Relaxed structures from a DFT study of interstitial W in HfO2 (P21/c)

They can include metastable forms, forms that only their symmetry keeps from distorting, and reference structures, such as a clean host or a free molecule. Many lattices were held, and may come from another functional. Learned potentials proposed many of the starting structures, and made any amorphous part.

A supercell with the defect (48 Hf, 96 O and 1 W atoms, charge +1, net moment 1 μB), relaxed in HSE06:
145
Lattice="-4.2489 10.3633 -5.2169 4.2489 10.3633 5.2169 11.0918 -5.1816 -5.2374" pbc="T T T"
Hf 7.761 5.389 -8.934
O 6.217 6.495 -7.974
O 6.655 3.857 -7.729
O 6.627 9.024 -7.732
O 3.482 6.273 -7.186
O 8.486 11.236 -7.055
O 8.473 0.87 -7.032
O 8.496 6.062 -7.044
Hf 5.096 4.99 -6.771
Hf 5.091 10.154 -6.74
Hf 7.314 2.396 -6.329
Hf 7.318 7.558 -6.324
Hf 2.125 7.603 -6.11
O 9.026 -1.746 -6.035
O 9.03 3.466 -6.039
O 3.849 3.57 -5.987
O -1.221 8.657 -5.985
O 9.025 8.651 -6.031
O 3.867 8.738 -5.946
O 10.911 -3.932 -5.381
O 10.861 6.443 -5.353
O 5.743 6.457 -5.351
O 5.732 11.604 -5.352
O 10.852 11.614 -5.357
O 5.734 1.269 -5.349
O 10.847 1.255 -5.337
O 0.582 6.408 -5.283
O 0.625 11.618 -5.326
O 6.207 3.937 -5.129
O 6.228 9.11 -5.121
O 1.053 9.105 -5.023
O 8.058 12.061 -4.466
O 8.052 1.76 -4.444
O 2.982 6.835 -4.392
O 8.053 6.906 -4.44
O -2.162 12.077 -4.42
O 2.932 12.063 -4.437
Hf 9.85 -2.434 -4.202
Hf 9.782 2.815 -4.152
Hf 4.622 13.15 -4.153
Hf 9.776 13.151 -4.161
Hf 4.628 2.855 -4.146
Hf -0.499 7.978 -4.084
Hf 4.673 8.004 -4.131
Hf 9.761 7.988 -4.149
Hf -0.465 13.17 -4.127
Hf 11.989 0.216 -3.712
Hf 6.84 0.362 -3.694
Hf 1.737 5.376 -3.661
Hf 6.877 5.405 -3.713
Hf 12.003 5.392 -3.741
Hf 1.755 10.581 -3.667
Hf 6.877 10.59 -3.717
Hf 11.985 10.568 -3.703
Hf 6.878 15.605 -3.741
O 8.56 -0.896 -3.496
W 7.135 -2.49 -3.357
O 3.442 4.284 -3.369
O 8.588 4.313 -3.437
O -1.64 9.487 -3.386
O 3.459 9.468 -3.38
O 8.595 9.502 -3.42
O 3.484 14.672 -3.404
O 8.565 14.562 -3.347
O 10.44 6.507 -2.766
O 10.412 1.323 -2.741
O 5.281 1.398 -2.72
O 0.182 6.512 -2.693
O 5.312 6.525 -2.726
O 0.199 11.702 -2.714
O 5.313 11.699 -2.737
O 10.423 11.697 -2.74
O 5.434 16.961 -2.745
O 0.663 3.849 -2.496
O 10.902 3.844 -2.524
O 5.787 3.881 -2.508
O 0.665 9.029 -2.464
O 5.794 9.038 -2.511
O 10.887 9.025 -2.475
O 0.677 14.218 -2.49
O 5.782 14.216 -2.504
O 5.778 -1.228 -2.39
O 7.64 0.922 -1.851
O 12.773 6.068 -1.913
O 2.503 0.891 -1.827
O 2.496 6.051 -1.797
O 7.634 6.08 -1.846
O 2.517 11.255 -1.812
O 7.643 11.277 -1.847
O 2.541 16.455 -1.837
Hf 9.323 4.955 -1.559
Hf 9.322 10.173 -1.557
Hf 4.181 -0.201 -1.496
Hf -0.909 4.962 -1.509
Hf 4.215 4.97 -1.521
Hf 4.218 10.144 -1.527
Hf -0.89 10.154 -1.51
Hf -0.897 15.328 -1.523
Hf 4.211 15.321 -1.521
Hf 11.582 7.494 -1.157
Hf 1.349 2.386 -1.098
Hf 6.422 2.394 -1.087
Hf 11.558 2.366 -1.116
Hf 6.425 7.547 -1.116
Hf 1.327 7.555 -1.072
Hf 1.325 12.743 -1.084
Hf 6.441 12.744 -1.087
Hf 1.328 17.919 -1.084
O 3.056 3.466 -0.789
O 8.126 3.485 -0.802
O 13.252 3.49 -0.806
O 3.045 8.647 -0.793
O 8.163 8.669 -0.82
O 3.038 13.857 -0.799
O 10.024 6.407 -0.174
O 4.871 6.44 -0.123
O 4.88 11.626 -0.129
O 0.267 3.93 0.104
O 5.356 3.923 0.114
O 10.439 3.864 0.065
O 0.242 9.103 0.116
O 5.364 9.105 0.103
O 0.24 14.284 0.129
O 5.351 14.279 0.11
O 0.235 19.462 0.113
O 10.529 9.088 0.244
O 12.51 6.608 0.614
O 7.176 6.853 0.746
O 2.072 6.897 0.806
O 2.086 12.076 0.771
O 7.202 12.067 0.766
O 2.049 17.255 0.807
Hf 8.8 8.006 1.043
Hf 3.792 7.982 1.078
Hf 3.783 13.171 1.081
Hf 6 5.386 1.523
Hf 5.997 10.591 1.508
O 2.61 4.303 1.814
O 2.622 9.476 1.803
O 7.698 9.492 1.834
O 2.603 14.664 1.821
O 4.453 6.512 2.494
O 4.45 11.701 2.475
O 4.926 9.029 2.72
Hf 3.366 10.138 3.678
